Relaxed crystal structures

Sm2RhSi (Amm2), relaxed in r2SCAN:
{"group": "Amm2", "cell": {"a": 4.108, "b": 4.214, "c": 10.636}, "sites": [["Sm", "2a", 0, 0, 0], ["Sm", "2b", 0.5, 0, 0.2799], ["Rh", "2a", 0, 0, 0.7128], ["Si", "2b", 0.5, 0, 0.575]]}

Sm2GeSi (Amm2), relaxed in r2SCAN:
{"group": "Amm2", "cell": {"a": 3.955, "b": 4.41, "c": 10.855}, "sites": [["Sm", "2a", 0, 0, 0], ["Sm", "2b", 0.5, 0, 0.2789], ["Ge", "2a", 0, 0, 0.7162], ["Si", "2b", 0.5, 0, 0.5607]]}

Sm2SnSb (R-3m), relaxed in r2SCAN:
{"group": "R-3m", "cell": {"a": 4.353, "c": 23.096}, "sites": [["Sb", "3a", 0, 0, 0], ["Sn", "3b", 0, 0, 0.5], ["Sm", "6c", 0, 0, 0.2527]]}

Sm2BiSb (R-3m), relaxed in r2SCAN:
{"group": "R-3m", "cell": {"a": 4.506, "c": 22.078}, "sites": [["Sb", "3a", 0, 0, 0], ["Bi", "3b", 0, 0, 0.5], ["Sm", "6c", 0, 0, 0.2516]]}

Sm2BiSb (P63/mmc), relaxed in r2SCAN:
{"group": "P6_3/mmc", "cell": {"a": 4.494, "c": 15.064}, "sites": [["Sb", "2a", 0, 0, 0], ["Bi", "2d", "1/3", "2/3", 0.75], ["Sm", "4f", "1/3", "2/3", 0.1195]]}

Sm2BiSb (P63mc), no spin, relaxed in r2SCAN:
{"group": "P6_3mc", "cell": {"a": 4.483, "c": 14.929}, "sites": [["Sm", "2a", 0, 0, 0], ["Sm", "2b", "1/3", "2/3", 0.745], ["Sb", "2b", "1/3", "2/3", 0.1201], ["Bi", "2b", "1/3", "2/3", 0.3747]]}

Sm2GeSb (Cmcm), relaxed in r2SCAN:
{"group": "Cmcm", "cell": {"a": 4.467, "b": 23.706, "c": 4.235}, "sites": [["Sm", "4c", 0, 0.0605, 0.25], ["Sm", "4c", 0, 0.3203, 0.25], ["Ge", "4c", 0, 0.4592, 0.25], ["Sb", "4c", 0, 0.1881, 0.25]]}

Sm2BiSb (P-6m2), no spin, relaxed in r2SCAN:
{"group": "P-6m2", "cell": {"a": 4.493, "c": 22.481}, "sites": [["Bi", "1a", 0, 0, 0], ["Sm", "2h", "1/3", "2/3", 0.0876], ["Sb", "2i", "2/3", "1/3", 0.1675], ["Sm", "2g", 0, 0, 0.2481], ["Bi", "2h", "1/3", "2/3", 0.332], ["Sm", "2i", "2/3", "1/3", 0.415], ["Sb", "1b", 0, 0, 0.5]]}

Sm2RuSi (Amm2), relaxed in r2SCAN:
{"group": "Amm2", "cell": {"a": 3.833, "b": 4.341, "c": 11.054}, "sites": [["Sm", "2a", 0, 0, 0], ["Sm", "2b", 0.5, 0, 0.2787], ["Ru", "2a", 0, 0, 0.7222], ["Si", "2b", 0.5, 0, 0.5849]]}

Sm2RuGe (Amm2), relaxed in r2SCAN:
{"group": "Amm2", "cell": {"a": 3.878, "b": 4.338, "c": 11.056}, "sites": [["Sm", "2a", 0, 0, 0], ["Sm", "2b", 0.5, 0, 0.28], ["Ru", "2a", 0, 0, 0.7299], ["Ge", "2b", 0.5, 0, 0.5806]]}
